Relaxed structures from a DFT study of these cases:
- solid C16H48SSi8 (SMILES C[Si](C)(C)[Si]1([Si](C)(C)C)S[Si]([Si](C)(C)C)([Si](C)(C)C)[Si](C)(C)[Si]1(C)C); molecular crystal, 2 formula units per primitive cell
- gaseous C16H48SSi8 (SMILES C[Si](C)(C)[Si]1([Si](C)(C)C)S[Si]([Si](C)(C)C)([Si](C)(C)C)[Si](C)(C)[Si]1(C)C); 2 formula units per primitive cell

They can include metastable forms, forms that only their symmetry keeps from distorting, and reference structures, such as a clean host or a free molecule. Many lattices were held, and may come from another functional.

The crystal (C16H48SSi8), relaxed in rev-vdW-DF2 with the lattice free:
{"group": "P2/c", "cell": {"a": 12.946, "b": 8.629, "c": 16.873, "beta": 124.4}, "sites": [["C", "4g", 0.0429, 0.1666, 0.5979], ["C", "4g", 0.1301, 0.2029, 0.4036], ["C", "4g", 0.1529, 0.4814, 0.699], ["C", "4g", 0.1991, 0.4627, 0.9788], ["C", "4g", 0.2479, 0.1812, 0.8145], ["C", "4g", 0.2909, 0.1575, 0.1726], ["C", "4g", 0.3934, 0.3301, 0.4827], ["C", "4g", 0.432, 0.0786, 0.0807], ["H", "4g", 0.0039, 0.2185, 0.5266], ["H", "4g", 0.0298, 0.1727, 0.8873], ["H", "4g", 0.0442, 0.213, 0.4022], ["H", "4g", 0.0618, 0.0434, 0.5938], ["H", "4g", 0.0857, 0.4911, 0.7194], ["H", "4g", 0.1062, 0.2357, 0.3318], ["H", "4g", 0.1115, 0.4601, 0.1292], ["H", "4g", 0.1227, 0.4523, 0.9891], ["H", "4g", 0.158, 0.0799, 0.4152], ["H", "4g", 0.1626, 0.4246, 0.9049], ["H", "4g", 0.1752, 0.1912, 0.8293], ["H", "4g", 0.201, 0.1605, 0.1016], ["H", "4g", 0.2382, 0.4544, 0.2524], ["H", "4g", 0.2697, 0.0571, 0.8169], ["H", "4g", 0.2717, 0.1302, 0.2269], ["H", "4g", 0.2741, 0.3819, 0.0287], ["H", "4g", 0.3318, 0.2749, 0.188], ["H", "4g", 0.3327, 0.24, 0.8732], ["H", "4g", 0.346, 0.0733, 0.0074], ["H", "4g", 0.3649, 0.383, 0.4136], ["H", "4g", 0.4249, 0.2111, 0.4842], ["H", "4g", 0.4655, 0.1996, 0.0947], ["H", "4g", 0.4737, 0.3962, 0.5408], ["H", "4g", 0.4963, 0.0066, 0.4173], ["S", "2f", 0.5, 0.3958, 0.75], ["Si", "4g", 0.1899, 0.2711, 0.6941], ["Si", "4g", 0.2598, 0.3326, 0.4977], ["Si", "4g", 0.3373, 0.2453, 0.6547], ["Si", "4g", 0.4041, 0.0152, 0.1746]]}

A free molecule (16 C, 48 H, 1 S and 8 Si atoms), relaxed in rev-vdW-DF2:
73
pbc="F F F"
H 3.377 0.743 2.137
H 3.567 0.096 0.485
H 4.664 -0.434 1.782
H 2.003 -2.878 4.077
H 2.224 -1.145 4.424
H 3.638 -2.176 4.096
H 4.122 -3.301 1.173
H 2.944 -2.915 -0.111
H 2.485 -4.007 1.216
H -1.278 -5.31 1.924
H 0.385 -4.745 2.219
H -0.327 -4.601 0.593
H -3.404 -1.682 1.584
H -3.572 -3.456 1.54
H -2.797 -2.599 0.18
H -2.106 -3.507 4.349
H -1.873 -1.744 4.291
H -0.472 -2.818 4.512
H 2.01 0.023 -5.43
H 0.247 0.185 -5.244
H 1.117 -1.105 -4.377
H 3.194 -0.269 -2.082
H 3.435 1.463 -1.73
H 3.94 0.797 -3.304
H 2.168 3.054 -4.65
H 1.615 3.61 -3.053
H 0.427 3.147 -4.294
H -3.698 1.578 -0.598
H -3.552 -0.2 -0.555
H -4.683 0.574 -1.689
H -1.917 2.259 -4.487
H -2.505 3.176 -3.077
H -3.645 2.227 -4.062
H -3.535 -0.94 -3.985
H -2.3 -1.74 -2.977
H -1.813 -0.852 -4.438
H -2.561 0.428 3.318
H -2.934 0.755 1.607
H -2.616 2.106 2.722
H 0.149 2.572 3.927
H 1.567 1.611 3.437
H 0.297 0.877 4.449
H 1.994 3.661 -0.606
H 2.512 2.298 0.417
H 1.805 3.752 1.163
H -1.127 4.495 0.761
H -2.264 3.425 -0.097
H -1.016 4.313 -1.006
S 0.173 -1.249 -0.828
C 3.62 -0.159 1.555
C 2.59 -1.984 3.811
C 3.057 -3.099 0.969
C -0.545 -4.526 1.67
C -2.908 -2.615 1.276
C -1.436 -2.708 3.989
C 1.179 -0.056 -4.709
C 3.167 0.743 -2.519
C 1.41 2.895 -3.865
C -3.69 0.668 -1.218
C -2.625 2.238 -3.643
C -2.51 -0.848 -3.587
C -2.32 1.077 2.46
C 0.481 1.569 3.611
C 1.745 3.076 0.294
C -1.221 3.773 -0.067
Si 2.472 -1.604 1.961
Si -1.228 -2.821 2.111
Si 1.465 1.107 -3.248
Si -2.349 0.719 -2.548
Si -0.466 1.017 2.06
Si 0.001 2.338 0.165
Si 0.238 -1.128 1.366
Si -0.189 0.778 -1.597

A free molecule (16 C, 48 H, 1 S and 8 Si atoms), relaxed in rev-vdW-DF2:
73
pbc="F F F"
H 0.762 2.486 -4.707
H 0.511 3.708 -3.436
H -0.715 3.478 -4.706
H -2.154 -0.429 -3.518
H -0.94 -0.117 -4.779
H -2.453 0.825 -4.753
H -3.007 2.94 -2.73
H -1.895 3.321 -1.393
H -2.802 1.784 -1.393
H 2.807 -1.623 -4.812
H 1.461 -0.479 -5.031
H 1.225 -1.955 -4.062
H 3.928 -0.921 -0.806
H 4.301 -1.893 -2.252
H 2.832 -2.238 -1.3
H 4.482 0.839 -3.85
H 4.007 1.75 -2.398
H 3.077 1.931 -3.904
H -2.9 -3.876 2.06
H -3.039 -3.534 0.318
H -4.477 -3.43 1.365
H -3.751 -0.542 -0.596
H -4 0.702 0.656
H -5.144 -0.657 0.512
H -4.611 -1.229 3.584
H -3.403 0.077 3.644
H -2.958 -1.569 4.15
H 0.728 -3.439 4.733
H -0.961 -3.087 4.297
H 0.132 -1.761 4.764
H 0.668 -4.069 0.45
H -0.609 -4.568 1.583
H 1.098 -4.925 1.956
H 3.042 -2.834 2.803
H 2.627 -1.105 2.904
H 2.764 -1.901 1.313
H 3.318 2.156 1.729
H 3.806 1.802 0.052
H 3.205 0.494 1.102
H 1.521 4.39 0.674
H 0.193 4.072 -0.47
H 1.885 4.002 -1.025
H -2.507 2.13 2.63
H -2.237 2.434 0.895
H -1.458 3.473 2.112
H -0.237 0.984 4.426
H 0.726 2.408 3.964
H 1.408 0.774 3.776
S -0.398 -1.205 -0.822
C 0.005 2.951 -4.056
C -1.678 0.362 -4.119
C -2.271 2.507 -2.032
C 1.943 -1.157 -4.31
C 3.483 -1.431 -1.674
C 3.617 1.207 -3.273
C -3.393 -3.231 1.316
C -4.08 -0.375 0.442
C -3.546 -0.992 3.42
C 0.073 -2.716 4.217
C 0.417 -4.175 1.517
C 2.426 -2.037 2.352
C 3.074 1.553 0.838
C 1.212 3.77 -0.183
C -1.756 2.436 1.884
C 0.486 1.368 3.688
Si -0.886 1.66 -2.999
Si 2.505 -0.236 -2.759
Si -3.047 -1.403 1.641
Si 0.601 -2.523 2.411
Si 1.304 1.926 0.266
Si -0.238 1.298 1.934
Si 0.645 0.583 -1.561
Si -0.757 -0.924 1.328
